Relaxed surfaces of BaAlSi (P-6m2)

Miller indices refer to the conventional cell with roughly a = 4.3 Å, c = 5.1 Å. A slab's termination, or an adsorbate's site, needn't be the most stable one. Unless it was free, the lattice is the bulk crystal's, which may come from another functional.

A (0001) slab with Ba beyond the crystal's formula (2 Al, 3 Ba and 2 Si atoms), relaxed in r2SCAN:
7
Lattice="4.3078 0 0 -2.1539 3.7306 0 0 0 26.2115" pbc="T T F"
Ba 0 0 7.994
Al 0 2.487 10.332
Si 2.154 1.244 10.64
Ba 0 0 13.106
Si 2.154 1.244 15.572
Al 0 2.487 15.879
Ba 0 0 18.218

A (0001) slab (6 Al, 6 Ba and 6 Si atoms), relaxed in r2SCAN:
18
Lattice="4.3078 0 0 0 7.4613 0 0 0 31.4172" pbc="T T F"
Ba 0 7.343 8.099
Al 0 2.536 10.444
Si 2.154 1.248 10.473
Al 2.154 6.192 10.47
Si 0 5.001 10.597
Ba 0 0.017 13.06
Ba 2.154 3.745 13.119
Si 2.154 1.26 15.703
Al 0 2.503 15.721
Si 0 4.99 15.714
Al 2.154 6.234 15.696
Ba 0 0.015 18.298
Ba 2.154 3.748 18.357
Si 2.154 1.271 20.82
Al 0 2.462 20.947
Si 0 4.978 20.944
Al 2.154 6.267 20.973
Ba 2.154 3.612 23.318
